Relaxed structures from a DFT study of Ge on N's site in Si3N4 (P63/m)

They can include metastable forms and reference structures, such as a clean host or a free molecule. Learned potentials proposed many of the starting structures, and made any amorphous part.

A periodic cell (GeN95Si72, charge +3), relaxed in HSE06:
168
Lattice="0 -13.1593 0 11.3963 -6.5797 0 -3.7988 6.5797 11.6104" pbc="T T T"
N 8.603 -15.328 0.717
Si 5.403 -14.745 0.698
Si 9.992 -14.31 0.725
N 5.281 -13.01 0.698
N 8.923 -11.227 0.743
N 1.403 -11.147 0.736
Si -0.215 -10.507 0.728
Si 7.401 -10.468 0.675
N -0.032 -8.789 0.743
N 7.63 -8.771 0.741
Si 9.234 -8.088 0.727
Si 6.342 -7.674 0.682
N 8.966 -6.382 0.729
N 5.148 -4.626 0.73
Si 3.561 -3.893 0.715
N 1.023 -2.171 0.729
N 3.796 -2.194 0.719
Si 2.421 -1.151 0.72
N 4.843 -8.686 0.804
Si 1.525 -8.098 0.795
N 1.413 -6.368 0.751
N 10.394 -17.603 2.178
Si 7.821 -15.826 2.173
N 6.212 -15.185 2.171
N 2.414 -13.36 2.177
N 9.989 -13.364 2.177
Si 5.145 -12.205 2.174
Si 2.202 -11.645 2.176
Si 9.791 -11.65 2.179
N 3.848 -11.065 2.174
N 6.379 -10.797 2.178
Si 4.863 -9.752 2.176
N 10.039 -8.531 2.185
Ge 3.879 -7.125 2.176
N 6.163 -6.755 2.177
Si 1.329 -5.383 2.176
Si 8.986 -5.435 2.181
Si 6.03 -4.969 2.176
N -0.037 -4.365 2.18
N 2.751 -4.385 2.174
N 7.621 -4.381 2.177
Si 0.221 -2.656 2.183
N 4.844 -8.685 3.547
N 8.603 -15.328 3.629
Si 5.402 -14.744 3.643
Si 9.992 -14.31 3.629
N 8.924 -11.226 3.615
N 1.403 -11.146 3.615
Si -0.216 -10.507 3.629
N -0.032 -8.789 3.611
N 7.63 -8.771 3.621
Si 1.524 -8.098 3.557
Si 9.234 -8.088 3.643
N 1.412 -6.368 3.601
N 8.967 -6.383 3.632
N 5.147 -4.628 3.622
Si 3.561 -3.893 3.632
N 1.022 -2.171 3.637
N 3.796 -2.193 3.627
Si 2.42 -1.151 3.634
N 5.282 -13.009 3.65
Si 7.402 -10.468 3.682
Si 6.343 -7.674 3.672
N 3.822 -10.961 5.023
N 2.431 -8.526 4.995
Si 5.189 -12.022 5.093
Si 2.217 -11.632 5.074
N 6.561 -10.957 5.085
Si 3.993 -9.249 5.057
N -1.408 -6.788 5.076
N 6.191 -6.765 5.092
Si 1.371 -5.424 5.082
Si 8.973 -5.433 5.092
Si -1.602 -5.072 5.087
Si 6.004 -5.032 5.095
N -0.014 -4.393 5.062
N 2.77 -4.408 5.076
N 7.599 -4.39 5.075
Si 0.217 -2.677 5.092
Si 7.817 -2.679 5.092
N -1.368 -1.972 5.096
N 6.22 -2.014 5.094
N 2.401 -0.194 5.075
N -1.011 2.149 5.074
N 8.622 -15.339 6.536
N 5.218 -12.961 6.532
N 1.388 -11.175 6.518
N 8.964 -11.191 6.531
Si -0.208 -10.493 6.526
N 0.006 -8.778 6.502
N 7.595 -8.77 6.531
N 4.808 -8.744 6.493
Si 1.591 -8.1 6.495
Si -1.375 -7.737 6.532
Si 6.217 -7.73 6.546
N 1.407 -6.38 6.516
N 8.999 -6.381 6.538
N 5.161 -4.611 6.537
Si 3.578 -3.903 6.531
N 1.019 -2.176 6.543
N 3.793 -2.191 6.53
Si 5.389 -1.533 6.539
Si 2.417 -1.15 6.53
Si 7.386 -10.481 6.553
Si 9.191 -8.1 6.555
N 2.428 -8.551 7.947
Si 5.181 -12.01 7.986
N 3.804 -10.968 7.963
N 6.58 -10.986 7.993
Si 4.011 -9.254 7.962
N -1.404 -6.784 7.98
N 6.187 -6.785 7.988
Si 1.378 -5.433 7.973
Si -1.589 -5.063 7.984
Si 6.004 -5.059 7.989
N 0.002 -4.389 7.991
N 2.77 -4.402 7.979
N 7.595 -4.391 7.993
Si 0.21 -2.674 7.997
Si 7.812 -2.676 7.988
N -1.373 -1.972 8.012
N 6.224 -1.978 7.988
N 2.384 -0.201 7.979
Si -2.421 1.149 7.987
Si 2.21 1.525 7.974
N -1.017 2.166 7.974
Si 7.392 -10.492 9.443
N -0.003 -8.774 9.424
N 4.823 -8.759 9.416
Si 1.591 -8.115 9.405
Si -1.379 -7.731 9.431
Si 6.222 -7.737 9.435
N 1.419 -6.384 9.426
N -2.411 -4.6 9.442
N 5.158 -4.613 9.441
Si 3.582 -3.9 9.417
N 3.793 -2.188 9.447
Si 5.391 -1.521 9.433
Si 2.415 -1.149 9.419
N -2.392 0.2 9.446
N 5.2 0.2 9.435
N 1.369 1.975 9.425
Si -0.219 2.674 9.422
N -2.776 4.402 9.44
N 7.604 -8.777 9.461
N 1.006 -2.163 9.467
Si -2.207 -1.518 9.466
Si 5.175 -12.011 10.88
N 3.801 -10.969 10.888
N 6.587 -11.008 10.894
Si 4.018 -9.258 10.864
N 2.423 -8.591 10.855
N -1.395 -6.775 10.888
N 6.189 -6.788 10.889
Si 1.389 -5.444 10.867
Si -1.581 -5.055 10.887
Si 5.994 -5.071 10.883
N 0.022 -4.382 10.935
N 2.759 -4.377 10.884
N 7.583 -4.393 10.911
Si 0.194 -2.67 10.905
Si 7.815 -2.677 10.886
N 6.23 -1.973 10.888
N 2.39 -0.184 10.873
Si -2.427 1.156 10.88
Si 2.206 1.548 10.868
N -1.026 2.17 10.881
N -1.368 -1.948 10.966

A periodic cell (GeN95Si72, charge +1), relaxed in HSE06:
168
Lattice="0 -13.1593 0 11.3963 -6.5797 0 -3.7988 6.5797 11.6104" pbc="T T T"
Si 11.06 -17.033 0.702
N 8.6 -15.324 0.716
Si 5.421 -14.805 0.702
Si 9.985 -14.289 0.724
N 5.456 -13.092 0.68
N 1.13 -11.341 0.68
N 9.029 -11.162 0.707
Si 7.465 -10.461 0.719
N -0.035 -8.759 0.727
N 7.628 -8.752 0.727
N 4.81 -8.469 0.68
Si 9.224 -8.085 0.724
Si 1.527 -8.046 0.719
Si 6.311 -7.643 0.702
N 9.021 -6.367 0.716
N 1.352 -6.34 0.706
N 5.171 -4.631 0.716
Si 3.582 -3.948 0.724
N 1.015 -2.241 0.707
N 3.803 -2.232 0.727
Si 2.404 -1.236 0.719
Ge 3.799 -10.967 1.77
N 10.306 -17.514 2.183
Si 7.824 -15.847 2.177
N 6.215 -15.218 2.183
N 2.223 -13.523 2.189
N 9.955 -13.351 2.18
Si 5.561 -12.222 2.158
Si 1.831 -11.866 2.158
Si 9.814 -11.629 2.186
N 6.8 -11.054 2.189
Si 4.004 -8.814 2.158
N 10.052 -8.527 2.18
N 2.373 -8.325 2.189
N 6.271 -6.75 2.183
Si 1.363 -5.427 2.186
Si 8.956 -5.434 2.177
Si 6.012 -5.041 2.177
N 0 -4.388 2.188
N 2.785 -4.444 2.18
N 7.597 -4.388 2.171
Si 0.218 -2.687 2.186
N 8.603 -15.322 3.632
Si 5.401 -14.767 3.644
Si 9.991 -14.292 3.636
N 5.355 -13.038 3.645
N 1.227 -11.279 3.645
Si -0.293 -10.455 3.644
N -0.027 -8.755 3.633
N 7.627 -8.76 3.633
N 4.814 -8.584 3.645
Si 9.219 -8.088 3.636
Si 6.288 -7.68 3.644
N 9.022 -6.371 3.632
N 5.168 -4.63 3.632
Si 3.582 -3.942 3.636
N 3.796 -2.227 3.633
N 9.035 -11.162 3.667
Si 7.464 -10.471 3.657
Si 1.535 -8.041 3.657
N 1.348 -6.335 3.667
N 1.012 -2.246 3.667
Si 2.396 -1.231 3.657
N 3.799 -10.967 4.885
Si 5.205 -12.014 5.04
Si 2.189 -11.662 5.04
Si 4.001 -9.226 5.04
N 6.591 -10.97 5.071
N 2.404 -8.548 5.071
N -1.419 -6.782 5.095
N 6.248 -6.761 5.101
Si 1.372 -5.413 5.119
Si 8.964 -5.431 5.09
Si -1.574 -5.063 5.119
Si 6.011 -5.049 5.09
N 2.783 -4.419 5.095
N 7.597 -4.388 5.076
Si 0.201 -2.687 5.119
Si 7.817 -2.682 5.09
N -1.365 -1.961 5.095
N 6.216 -2.033 5.101
N 2.4 -0.225 5.071
N -1.069 2.21 5.101
N 0 -4.388 5.17
N 8.616 -15.327 6.536
N 5.203 -12.95 6.501
N 1.379 -11.192 6.501
Si -0.215 -10.485 6.529
Si 7.391 -10.486 6.537
N 0 -8.772 6.537
N 4.813 -8.759 6.501
N 7.6 -8.775 6.537
Si 1.585 -8.097 6.537
Si 9.188 -8.099 6.541
Si -1.38 -7.733 6.541
Si 6.223 -7.733 6.529
N 9.011 -6.38 6.536
N 5.165 -4.616 6.536
Si 3.587 -3.91 6.541
N 3.796 -2.196 6.537
Si 5.387 -1.525 6.529
Si 2.419 -1.16 6.537
N 8.976 -11.188 6.562
N 1.401 -6.373 6.562
N 1.019 -2.181 6.562
N 3.799 -10.967 7.931
Si 5.18 -12.009 7.96
N 6.582 -10.992 7.977
Si 4.01 -9.25 7.96
N 2.428 -8.545 7.977
N -1.401 -6.783 7.995
N 6.186 -6.786 7.979
Si 1.382 -5.429 8.013
Si -1.593 -5.065 8.013
Si 6.007 -5.062 7.979
N 2.774 -4.404 7.995
N 7.597 -4.388 7.974
Si 0.21 -2.67 8.013
Si 7.808 -2.673 7.979
N -1.374 -1.977 7.995
N 6.226 -1.966 7.979
N 2.386 -0.206 7.977
Si -2.419 1.152 7.979
Si 2.206 1.517 7.96
N -1.016 2.169 7.979
N 0 -4.388 8.099
Si 7.368 -10.48 9.432
N 0 -8.778 9.432
N 4.816 -8.751 9.41
N 7.593 -8.772 9.432
Si 1.592 -8.12 9.432
Si -1.374 -7.743 9.434
Si 6.213 -7.732 9.426
N 5.167 -4.611 9.428
Si 3.592 -3.9 9.434
N 3.802 -2.192 9.432
Si -2.219 -1.52 9.434
Si 5.393 -1.517 9.426
Si 2.436 -1.143 9.432
N -2.391 0.199 9.428
N 5.208 0.203 9.41
N 1.371 1.965 9.41
Si -0.211 2.665 9.426
N -2.777 4.408 9.428
N 1.411 -6.375 9.469
N -2.427 -4.616 9.47
N 1.015 -2.172 9.469
N 6.492 -10.928 10.846
N 2.418 -8.654 10.846
N 7.597 -4.388 10.838
N 2.486 -0.16 10.846
Si 5.153 -12.016 10.861
N 3.799 -10.967 10.871
Si 4.029 -9.27 10.861
N -1.378 -6.808 10.907
N 6.174 -6.783 10.875
Si 1.458 -5.471 10.934
Si -1.668 -5.109 10.934
Si 6.021 -5.061 10.865
N 2.785 -4.371 10.906
Si 7.802 -2.686 10.865
Si 0.209 -2.583 10.934
N -1.407 -1.984 10.906
N 6.235 -1.957 10.875
Si -2.428 1.164 10.864
Si 2.213 1.543 10.861
N -1.013 2.157 10.875
N 0 -4.388 11.249

A periodic cell (GeN95Si72, charge -1), relaxed in HSE06:
168
Lattice="0 -13.1593 0 11.3963 -6.5797 0 -3.7988 6.5797 11.6104" pbc="T T T"
N 9.034 -6.386 0.644
N 8.606 -15.297 0.712
Si 5.387 -14.686 0.726
Si 10.018 -14.292 0.715
N 5.181 -12.966 0.712
N 1.351 -11.176 0.721
N 8.947 -11.239 0.712
Si 7.381 -10.506 0.722
Si -0.21 -10.405 0.683
N 4.82 -8.761 0.73
N 7.586 -8.788 0.716
N 0.027 -8.707 0.658
Si 1.616 -8.083 0.72
Si 9.187 -8.125 0.72
Si 6.223 -7.739 0.726
N 1.46 -6.368 0.738
N 5.176 -4.618 0.73
Si 3.597 -3.906 0.74
N 1.015 -2.181 0.729
N 3.795 -2.191 0.741
Si 2.41 -1.152 0.738
N 10.312 -17.302 2.093
N 9.956 -8.871 2.082
Si 9.039 -5.373 2.089
N 7.597 -4.38 2.144
Si 7.82 -15.828 2.171
N 6.222 -15.128 2.176
N 2.36 -13.359 2.187
N 9.987 -13.363 2.173
Si 5.142 -12.028 2.165
Si 2.168 -11.627 2.185
Si 9.813 -11.64 2.166
N 3.775 -10.976 2.173
N 6.56 -11.039 2.157
Si 4.005 -9.264 2.176
N 2.428 -8.559 2.174
N 6.21 -6.796 2.183
Si 1.421 -5.455 2.196
Si 6.025 -5.065 2.179
N 0.033 -4.454 2.188
N 2.798 -4.407 2.189
Si 0.216 -2.748 2.161
N 8.598 -15.303 3.629
Si 5.381 -14.686 3.625
Si 10.013 -14.301 3.629
N 5.178 -12.965 3.62
N 8.961 -11.219 3.627
N 1.347 -11.133 3.631
Si 7.345 -10.579 3.622
Si -0.27 -10.443 3.63
N 7.531 -8.877 3.624
N 4.803 -8.76 3.629
N 0.005 -8.733 3.63
Si 9.179 -8.424 3.628
Si 1.598 -8.117 3.634
Si 6.222 -7.759 3.627
Ge 10.164 -6.495 3.631
N 1.476 -6.397 3.637
N 5.185 -4.611 3.63
Si 3.601 -3.904 3.636
N 1.004 -2.228 3.631
N 3.784 -2.188 3.633
Si 2.382 -1.162 3.632
Si 5.142 -12.027 5.074
Si 2.168 -11.627 5.076
N 3.775 -10.975 5.077
N 6.56 -11.039 5.085
Si 4.005 -9.263 5.081
N 2.427 -8.559 5.094
N -1.409 -6.784 5.086
N 6.21 -6.794 5.069
Si 1.421 -5.456 5.08
Si -1.583 -5.061 5.089
Si 6.024 -5.065 5.081
N 0.034 -4.456 5.077
N 2.797 -4.408 5.083
N 7.597 -4.38 5.117
Si 0.217 -2.749 5.1
Si 7.819 -2.668 5.086
N 6.221 -1.97 5.075
N 2.36 -0.2 5.077
Si 9.038 -5.373 5.172
N -1.438 -2.291 5.174
N -1.084 2.437 5.167
N 8.604 -15.297 6.545
N 5.179 -12.968 6.523
N 1.352 -11.176 6.541
N 8.949 -11.239 6.541
Si 7.383 -10.503 6.519
N 4.819 -8.757 6.526
N 7.589 -8.786 6.528
Si 1.616 -8.083 6.549
Si 9.19 -8.123 6.536
Si -1.38 -7.714 6.543
Si 6.225 -7.738 6.526
N 1.459 -6.368 6.542
N 5.174 -4.618 6.53
Si 3.594 -3.909 6.534
N 1.017 -2.185 6.533
N 3.792 -2.193 6.529
Si 5.385 -1.528 6.524
Si 2.409 -1.153 6.527
Si -0.209 -10.406 6.577
N 0.027 -8.708 6.603
N 9.035 -6.384 6.618
Si 5.171 -12.008 7.96
N 3.794 -10.967 7.973
N 6.569 -10.984 7.968
Si 4.02 -9.255 7.983
N 2.442 -8.548 7.996
N -1.404 -6.778 8.003
N 6.189 -6.782 7.974
Si 1.384 -5.42 7.983
Si -1.595 -5.062 7.988
Si 6.015 -5.057 7.98
N -0.002 -4.39 7.979
N 2.781 -4.398 7.985
N 7.606 -4.384 8.004
Si 0.207 -2.675 7.986
Si 7.811 -2.667 7.987
N -1.372 -1.977 8.003
N 6.219 -1.978 7.974
N 2.377 -0.202 7.98
Si -2.402 1.157 8.031
Si 2.198 1.524 7.982
N -1.019 2.21 8.018
Si 7.385 -10.475 9.41
N 4.826 -8.751 9.429
N 7.606 -8.764 9.41
Si 1.595 -8.097 9.438
Si -1.379 -7.729 9.447
Si 6.226 -7.728 9.424
N 1.41 -6.374 9.429
N -2.43 -4.607 9.434
N 5.17 -4.607 9.427
Si 3.587 -3.902 9.434
N 1.026 -2.181 9.434
N 3.797 -2.188 9.429
Si -2.199 -1.513 9.443
Si 5.389 -1.518 9.422
Si 2.418 -1.151 9.432
N 5.211 0.204 9.397
N 1.375 1.973 9.442
N -2.782 4.414 9.44
N 0.005 -8.762 9.464
N -2.375 0.211 9.477
Si -0.207 2.685 9.46
Si 5.195 -12.005 10.841
N 3.808 -10.964 10.868
N 6.576 -10.951 10.853
Si 4.017 -9.248 10.881
N 2.427 -8.552 10.886
N -1.419 -6.78 10.898
N 6.195 -6.776 10.867
Si 1.371 -5.431 10.879
Si -1.603 -5.056 10.89
Si 6.003 -5.06 10.878
N -0.006 -4.39 10.883
N 2.772 -4.41 10.878
N 7.596 -4.386 10.901
Si 0.219 -2.678 10.885
Si 7.801 -2.671 10.886
N -1.355 -1.97 10.885
N 6.218 -1.982 10.862
N 2.386 -0.205 10.886
Si -2.412 1.164 10.912
Si 2.218 1.521 10.888
N -1.016 2.188 10.905

A periodic cell (GeN95Si72, charge +3), relaxed in DD-r2SCAN (24.8% exact exchange):
168
Lattice="0 -13.1054 0 11.3496 -6.5527 0 -3.7832 6.5527 11.5686" pbc="T T T"
N 8.566 -15.263 0.714
Si 5.38 -14.678 0.694
Si 9.949 -14.249 0.722
N 5.26 -12.95 0.695
N 8.889 -11.177 0.74
N 1.399 -11.1 0.733
Si -0.211 -10.46 0.725
Si 7.375 -10.421 0.672
N -0.032 -8.748 0.74
N 7.599 -8.73 0.738
Si 9.197 -8.047 0.724
Si 6.319 -7.639 0.679
N 1.398 -6.333 0.747
N 8.93 -6.349 0.727
N 5.132 -4.599 0.727
Si 3.549 -3.873 0.714
N 1.016 -2.158 0.726
N 3.781 -2.18 0.715
Si 2.409 -1.144 0.717
N 4.822 -8.647 0.807
Si 1.514 -8.053 0.789
N 10.353 -17.525 2.17
Si 7.787 -15.756 2.165
N 6.185 -15.115 2.163
N 2.403 -13.304 2.169
N 9.946 -13.307 2.169
Si 5.128 -12.152 2.166
Si 2.193 -11.597 2.168
Si 9.753 -11.6 2.171
N 3.833 -11.019 2.166
N 6.356 -10.748 2.17
Si 4.846 -9.717 2.168
N 9.996 -8.49 2.177
Ge 3.881 -7.13 2.169
N 6.138 -6.727 2.169
Si 1.327 -5.354 2.168
Si 8.951 -5.405 2.173
Si 6.005 -4.945 2.168
N 2.738 -4.356 2.166
N 7.589 -4.359 2.169
N -0.037 -4.342 2.172
Si 0.218 -2.64 2.175
N 4.822 -8.646 3.528
Si 1.514 -8.053 3.547
N 8.566 -15.263 3.616
Si 5.38 -14.678 3.63
Si 9.949 -14.249 3.616
N 5.26 -12.949 3.637
N 8.89 -11.176 3.602
N 1.399 -11.099 3.602
Si -0.212 -10.46 3.616
N -0.032 -8.748 3.598
N 7.6 -8.731 3.608
Si 9.197 -8.047 3.63
N 1.397 -6.333 3.589
N 8.931 -6.349 3.619
N 5.131 -4.6 3.609
Si 3.549 -3.873 3.617
N 1.016 -2.158 3.624
N 3.78 -2.179 3.615
Si 2.408 -1.144 3.621
Si 7.376 -10.421 3.669
Si 6.32 -7.639 3.659
N 3.806 -10.91 5.004
Si 3.973 -9.205 5.038
N 2.42 -8.484 4.977
N -0.015 -4.368 5.045
Si 5.17 -11.966 5.075
Si 2.209 -11.583 5.055
N 6.536 -10.905 5.066
N -1.403 -6.758 5.057
N 6.165 -6.735 5.072
Si 1.366 -5.394 5.062
Si 8.939 -5.403 5.074
Si -1.594 -5.049 5.069
Si 5.98 -5.008 5.076
N 2.761 -4.385 5.057
N 7.568 -4.367 5.057
Si 0.213 -2.66 5.074
Si 7.783 -2.663 5.073
N -1.364 -1.957 5.078
N 6.194 -1.999 5.076
N 2.392 -0.19 5.057
N -1.004 2.147 5.055
N 8.585 -15.272 6.512
N 5.197 -12.901 6.508
N 1.385 -11.125 6.494
N 8.929 -11.141 6.507
Si -0.204 -10.445 6.503
Si 7.358 -10.433 6.53
N 0.006 -8.736 6.478
N 4.787 -8.704 6.468
N 7.563 -8.728 6.507
Si 1.583 -8.058 6.472
Si 9.153 -8.059 6.531
Si -1.372 -7.703 6.508
Si 6.19 -7.695 6.522
N 1.401 -6.345 6.492
N 8.961 -6.347 6.515
N 5.142 -4.588 6.513
Si 3.566 -3.883 6.507
N 1.013 -2.163 6.52
N 3.778 -2.178 6.506
Si 5.366 -1.519 6.516
Si 2.406 -1.142 6.507
N 3.788 -10.918 7.934
Si 3.992 -9.21 7.933
N 2.417 -8.509 7.917
Si 1.374 -5.403 7.944
N 2.761 -4.377 7.95
Si 2.202 1.521 7.945
N -1.011 2.164 7.946
Si 5.161 -11.954 7.957
N 6.555 -10.934 7.965
N -1.398 -6.754 7.951
N 6.161 -6.754 7.959
Si -1.581 -5.04 7.956
Si 5.98 -5.036 7.959
N 0.002 -4.366 7.963
N 7.564 -4.367 7.963
Si 0.207 -2.658 7.968
Si 7.777 -2.659 7.959
N -1.37 -1.957 7.983
N 6.196 -1.963 7.959
N 2.374 -0.197 7.95
Si -2.41 1.152 7.958
Si 7.365 -10.444 9.409
N -0.002 -8.733 9.389
N 4.802 -8.72 9.381
N 7.573 -8.736 9.427
Si 1.583 -8.074 9.371
Si -1.374 -7.696 9.396
Si 6.195 -7.703 9.401
N 1.413 -6.35 9.391
N -2.399 -4.577 9.408
N 5.139 -4.59 9.407
Si 3.57 -3.879 9.382
N 1 -2.151 9.434
N 3.777 -2.174 9.412
Si -2.199 -1.503 9.432
Si 5.368 -1.507 9.398
Si 2.404 -1.141 9.385
N -2.383 0.208 9.412
N 5.179 0.207 9.401
N 1.366 1.97 9.391
Si -0.215 2.667 9.389
N -2.766 4.388 9.406
Si 5.156 -11.955 10.84
N 3.786 -10.919 10.848
Si 3.999 -9.215 10.824
N 2.411 -8.549 10.815
N 6.162 -6.758 10.849
N -1.388 -6.744 10.849
Si 1.385 -5.415 10.827
Si -1.574 -5.033 10.848
Si 5.971 -5.048 10.842
N 2.75 -4.352 10.845
Si 7.781 -2.66 10.846
N 6.202 -1.958 10.848
N 2.38 -0.181 10.835
Si -2.417 1.159 10.841
Si 2.198 1.546 10.829
N -1.02 2.166 10.842
N 6.562 -10.957 10.854
N 0.022 -4.359 10.896
N 7.551 -4.368 10.87
Si 0.189 -2.653 10.865
N -1.364 -1.932 10.927

A periodic cell (GeN95Si72, charge +1), relaxed in DD-r2SCAN (24.8% exact exchange):
168
Lattice="0 -13.1054 0 11.3496 -6.5527 0 -3.7832 6.5527 11.5686" pbc="T T T"
Si 11.018 -16.963 0.701
N 8.561 -15.261 0.714
Si 5.397 -14.74 0.701
Si 9.941 -14.232 0.722
N 5.433 -13.033 0.678
N 1.128 -11.294 0.678
N 8.993 -11.116 0.705
Si 7.436 -10.417 0.717
N -0.036 -8.722 0.724
N 7.596 -8.714 0.724
N 4.786 -8.436 0.678
Si 1.519 -8.01 0.717
Si 9.186 -8.047 0.722
Si 6.282 -7.614 0.701
N 1.346 -6.311 0.705
N 8.985 -6.337 0.714
N 5.152 -4.613 0.714
Si 3.57 -3.932 0.722
N 1.008 -2.231 0.705
N 3.787 -2.222 0.724
Si 2.393 -1.232 0.717
Ge 3.783 -10.921 1.762
N 10.266 -17.439 2.176
Si 7.788 -15.78 2.17
N 6.186 -15.153 2.176
N 2.215 -13.468 2.182
N 9.914 -13.298 2.173
Si 5.538 -12.168 2.151
Si 1.825 -11.818 2.151
Si 9.775 -11.582 2.179
N 6.772 -11.006 2.182
Si 3.984 -8.778 2.151
N 10.008 -8.49 2.173
N 2.361 -8.29 2.182
N 6.246 -6.724 2.176
Si 1.359 -5.401 2.179
Si 8.921 -5.407 2.17
Si 5.988 -5.023 2.17
N -0.001 -4.368 2.18
N 2.775 -4.423 2.173
N 7.566 -4.368 2.164
Si 0.214 -2.675 2.179
N 8.564 -15.259 3.62
Si 5.377 -14.702 3.631
Si 9.947 -14.234 3.623
N 5.33 -12.98 3.631
N 1.226 -11.232 3.631
Si -0.288 -10.412 3.631
Si 7.435 -10.426 3.644
N -0.028 -8.718 3.621
N 7.595 -8.723 3.621
N 4.791 -8.551 3.632
Si 9.181 -8.051 3.623
Si 1.528 -8.006 3.644
Si 6.259 -7.65 3.631
N 8.985 -6.341 3.62
N 5.148 -4.611 3.62
Si 3.57 -3.926 3.623
N 3.78 -2.217 3.621
Si 2.385 -1.226 3.644
N 8.999 -11.116 3.654
N 1.343 -6.306 3.654
N 1.005 -2.236 3.654
N 3.782 -10.921 4.872
Si 5.185 -11.961 5.023
Si 2.181 -11.616 5.023
Si 3.982 -9.187 5.023
N 6.566 -10.923 5.053
N 2.392 -8.51 5.053
N -1.414 -6.756 5.077
N 6.221 -6.736 5.083
Si 1.367 -5.388 5.101
Si 8.929 -5.405 5.072
Si -1.567 -5.044 5.101
Si 5.987 -5.031 5.072
N 2.773 -4.399 5.077
N 7.566 -4.368 5.058
Si 0.198 -2.674 5.101
Si 7.781 -2.67 5.072
N -1.362 -1.951 5.077
N 6.188 -2.021 5.083
N 2.39 -0.225 5.053
N -1.062 2.203 5.083
N -0.001 -4.368 5.15
N 8.578 -15.264 6.513
N 5.181 -12.894 6.478
N 1.375 -11.146 6.478
N 8.941 -11.142 6.538
Si -0.212 -10.441 6.506
Si 7.363 -10.442 6.514
N -0.001 -8.734 6.514
N 4.791 -8.724 6.478
N 7.568 -8.738 6.514
Si 1.577 -8.06 6.514
Si 9.15 -8.062 6.517
Si -1.377 -7.703 6.518
Si 6.196 -7.702 6.506
N 8.973 -6.35 6.512
N 1.394 -6.344 6.538
N 5.146 -4.597 6.513
Si 3.575 -3.893 6.517
N 1.012 -2.173 6.538
N 3.78 -2.186 6.514
Si 5.364 -1.515 6.506
Si 2.407 -1.156 6.514
Si 5.16 -11.956 7.932
N 3.783 -10.921 7.904
N 6.557 -10.944 7.949
Si 3.99 -9.211 7.932
N 2.415 -8.508 7.949
N 7.566 -4.368 7.946
N 2.376 -0.207 7.949
Si 2.198 1.509 7.932
N -1.396 -6.756 7.967
N 6.16 -6.76 7.951
Si 1.378 -5.403 7.984
Si -1.586 -5.045 7.984
Si 5.983 -5.043 7.95
N 2.765 -4.383 7.966
Si 0.206 -2.657 7.984
Si 7.773 -2.66 7.95
N -1.371 -1.966 7.966
N 6.198 -1.955 7.951
Si -2.408 1.15 7.95
N -1.01 2.162 7.951
N -0.001 -4.368 8.068
Si 7.34 -10.436 9.398
N -0.001 -8.742 9.398
N 4.793 -8.716 9.378
N 7.562 -8.735 9.398
Si 1.583 -8.084 9.398
Si -1.37 -7.712 9.4
Si 6.185 -7.701 9.392
N 1.404 -6.345 9.436
N -2.415 -4.597 9.436
N 5.148 -4.592 9.395
Si 3.58 -3.883 9.4
N 1.009 -2.163 9.436
N 3.787 -2.182 9.398
Si -2.212 -1.51 9.4
Si 5.37 -1.506 9.392
Si 2.425 -1.139 9.398
N -2.382 0.202 9.395
N 5.186 0.206 9.377
N 1.367 1.957 9.377
Si -0.207 2.655 9.392
N -2.768 4.39 9.395
Si 5.134 -11.962 10.822
N 3.783 -10.921 10.832
N 6.469 -10.881 10.808
Si 4.008 -9.23 10.822
N 2.405 -8.615 10.808
N 6.148 -6.756 10.837
Si 5.997 -5.041 10.827
N 7.566 -4.368 10.8
Si 7.767 -2.674 10.827
N 6.207 -1.947 10.837
N 2.474 -0.162 10.808
Si -2.417 1.162 10.826
Si 2.205 1.534 10.822
N -1.007 2.15 10.837
N -1.373 -6.782 10.868
Si 1.454 -5.446 10.894
Si -1.661 -5.09 10.894
N 2.775 -4.35 10.867
Si 0.205 -2.57 10.894
N -1.404 -1.974 10.867
N -0.001 -4.369 11.208
